Relaxed crystal structures

Sc2BiTe (P63/mmc), relaxed in r2SCAN:
{"group": "P6_3/mmc", "cell": {"a": 4.209, "c": 13.781}, "sites": [["Bi", "2a", 0, 0, 0], ["Sc", "4f", "1/3", "2/3", 0.1215], ["Te", "2d", "1/3", "2/3", 0.75]]}

Sc6As2S (P-62m), relaxed in r2SCAN:
{"group": "P-62m", "cell": {"a": 7.274, "c": 3.76}, "sites": [["Sc", "3f", 0.2503, 0, 0], ["Sc", "3g", 0.5981, 0, 0.5], ["As", "2c", "1/3", "2/3", 0], ["S", "1b", 0, 0, 0.5]]}
